Relaxed crystal structures

CHCl3 (Pnma), relaxed in r2SCAN+D4:
{"group": "Pnma", "cell": {"a": 7.374, "b": 9.421, "c": 5.796}, "sites": [["C", "4c", 0.0882, 0.25, 0.0225], ["H", "4c", 0.4452, 0.25, 0.4339], ["Cl", "4c", 0.1059, 0.25, 0.7178], ["Cl", "8d", 0.1877, 0.0961, 0.1434]]}

C2NCl3 (P21/m), relaxed in r2SCAN+D4:
{"group": "P2_1/m", "cell": {"a": 5.814, "b": 7.059, "c": 6.301, "beta": 90.92}, "sites": [["C", "2e", 0.8078, 0.25, 0.3334], ["C", "2e", 0.7975, 0.25, 0.5639], ["N", "2e", 0.7861, 0.25, 0.7464], ["Cl", "2e", 0.0999, 0.25, 0.2584], ["Cl", "4f", 0.6646, 0.0433, 0.2387]]}

CH3NCl5 (P-3), relaxed in r2SCAN+D4:
{"group": "P-3", "cell": {"a": 5.675, "c": 13.705}, "sites": [["C", "2c", 0, 0, 0.0578], ["Cl", "6g", 0.2958, 1.0049, 0.1012], ["N", "2d", "1/3", "2/3", 0.3431], ["Cl", "2d", "1/3", "2/3", 0.4738], ["Cl", "2d", "1/3", "2/3", 0.6725], ["H", "6g", 0.4346, 0.5656, 0.3219]]}

CHNCl4 (P-1), relaxed in r2SCAN+D4:
{"group": "P-1", "cell": {"a": 9.621, "b": 9.17, "c": 3.852, "alpha": 70.2, "beta": 64.98, "gamma": 92.6}, "sites": [["N", "2i", 0.8318, 0.8083, -0.0263], ["Cl", "2i", 0.0785, 0.8401, -0.1261], ["Cl", "2i", 0.3137, 0.8892, -0.2262], ["H", "2i", 0.7843, 0.9049, -0.0116], ["C", "2i", 0.7488, 0.694, -0.0092], ["Cl", "2i", 0.8137, 0.5258, -0.0301], ["Cl", "2i", 0.5622, 0.6932, 0.0403]]}

CH2NCl5 (P21/m), relaxed in r2SCAN+D4:
{"group": "P2_1/m", "cell": {"a": 5.617, "b": 6.891, "c": 9.268, "beta": 98.7}, "sites": [["C", "2e", 0.1337, 0.25, 0.249], ["H", "4f", 0.466, 0.1284, 0.2902], ["N", "2e", 0.3791, 0.25, 0.317], ["Cl", "2e", 0.1128, 0.25, 0.0538], ["Cl", "2e", 0.4478, 0.25, 0.5682], ["Cl", "2e", 0.525, 0.25, 0.7999], ["Cl", "4f", 0.012, 0.5401, 0.6959]]}

C3H2N2Cl12 (C2), relaxed in r2SCAN+D4:
{"group": "C2", "cell": {"a": 8.973, "b": 6.74, "c": 15.492, "beta": 115.4}, "sites": [["N", "4c", 0.7283, 0, 0.8801], ["Cl", "4c", 0.8234, 0.0015, 0.009], ["Cl", "4c", 0.9913, 0.0017, 0.186], ["H", "4c", 0.8149, 0, 0.851], ["C", "4c", 0.5734, -0.0017, 0.8263], ["Cl", "4c", 0.4305, -0.0002, 0.8692], ["Cl", "4c", 0.5066, -0.0045, 0.7064], ["C", "2b", 0, 0.8285, 0.5], ["Cl", "4c", 0.9624, 0.9774, 0.3986], ["Cl", "4c", 0.1753, 0.6763, 0.5253]]}

C3H2N2Cl12 (P1), relaxed in r2SCAN+D4:
{"group": "P1", "cell": {"a": 5.551, "b": 5.631, "c": 14.314, "alpha": 101.53, "beta": 90.9, "gamma": 106.61}, "sites": [["N", "1a", 0.072, 0.7219, 0.8881], ["N", "1a", 0.7834, 0.2431, 0.1236], ["Cl", "1a", 0.1119, 0.8028, 0.0173], ["Cl", "1a", 0.7448, 0.1581, 0.9938], ["Cl", "1a", 0.1289, -0.0463, 0.1939], ["Cl", "1a", 0.7263, 1.0067, 0.8183], ["H", "1a", 0.9558, 0.8128, 0.8595], ["H", "1a", -0.1018, 0.1533, 0.1531], ["C", "1a", 0.1718, 0.5745, 0.8331], ["C", "1a", 0.682, 0.3912, 0.1775], ["Cl", "1a", 0.3591, 0.4245, 0.874], ["Cl", "1a", 0.4946, 0.5378, 0.1343], ["Cl", "1a", 0.1138, 0.5245, 0.7133], ["Cl", "1a", 0.7348, 0.4434, 0.2974], ["C", "1a", 0.5718, 0.9546, 0.5025], ["Cl", "1a", 0.8777, 0.1452, 0.4863], ["Cl", "1a", 0.3756, 0.896, 0.397], ["Cl", "1a", 0.4483, 0.1141, 0.6008], ["Cl", "1a", 0.5924, 0.664, 0.5274]]}

C3H2N2Cl12 (P1), relaxed in r2SCAN+D4:
{"group": "P1", "cell": {"a": 6.046, "b": 8.727, "c": 12.043, "alpha": 62.9, "beta": 84.54, "gamma": 120.79}, "sites": [["N", "1a", 0.8048, 0.84, 0.9024], ["N", "1a", 0.3618, 0.1747, 0.0655], ["Cl", "1a", -0.0002, 0.7347, 0.0382], ["Cl", "1a", 1.1328, 0.2069, 0.9933], ["Cl", "1a", 0.1871, 0.6492, 0.1707], ["Cl", "1a", 0.8089, 0.2326, 0.8795], ["H", "1a", 0.7538, 0.93, 0.9126], ["H", "1a", 0.4982, 0.1666, 0.0098], ["C", "1a", 0.7815, 0.8215, 0.8061], ["C", "1a", 0.3876, 0.1797, 0.1681], ["Cl", "1a", 0.8698, 0.6828, 0.7755], ["Cl", "1a", 0.2133, 0.2281, 0.247], ["Cl", "1a", 0.6566, 0.9285, 0.6965], ["Cl", "1a", 0.6111, 0.1419, 0.2262], ["C", "1a", 0.5985, 0.4927, 0.4906], ["Cl", "1a", 0.6372, 0.6809, 0.3285], ["Cl", "1a", 0.4627, 0.2421, 0.5103], ["Cl", "1a", 0.9339, 0.6051, 0.4961], ["Cl", "1a", 0.3565, 0.438, 0.6249]]}

C3H2N2Cl12 (P1), relaxed in PBE+D3:
{"group": "P1", "cell": {"a": 6.087, "b": 8.776, "c": 12.158, "alpha": 62.43, "beta": 84.17, "gamma": 119.61}, "sites": [["N", "1a", 0.8048, 0.84, 0.9024], ["N", "1a", 0.363, 0.1764, 0.0723], ["Cl", "1a", -0.0043, 0.7338, 0.0369], ["Cl", "1a", 0.1274, 0.2077, 0.9961], ["Cl", "1a", 0.1833, 0.6471, 0.1697], ["Cl", "1a", 0.8187, 0.2294, 0.8878], ["H", "1a", 0.7551, 0.9306, 0.9136], ["H", "1a", 0.4968, 0.1648, 0.0197], ["C", "1a", 0.7795, 0.8224, 0.8064], ["C", "1a", 0.3813, 0.1764, 0.1763], ["Cl", "1a", 0.8675, 0.6843, 0.7745], ["Cl", "1a", 0.2014, 0.223, 0.2544], ["Cl", "1a", 0.6537, 0.9317, 0.6982], ["Cl", "1a", 0.5977, 0.1333, 0.2393], ["C", "1a", 0.5953, 0.4903, 0.4921], ["Cl", "1a", 0.6403, 0.6842, 0.3302], ["Cl", "1a", 0.4581, 0.2432, 0.5095], ["Cl", "1a", 0.9227, 0.5903, 0.5012], ["Cl", "1a", 0.3563, 0.4377, 0.6263]]}
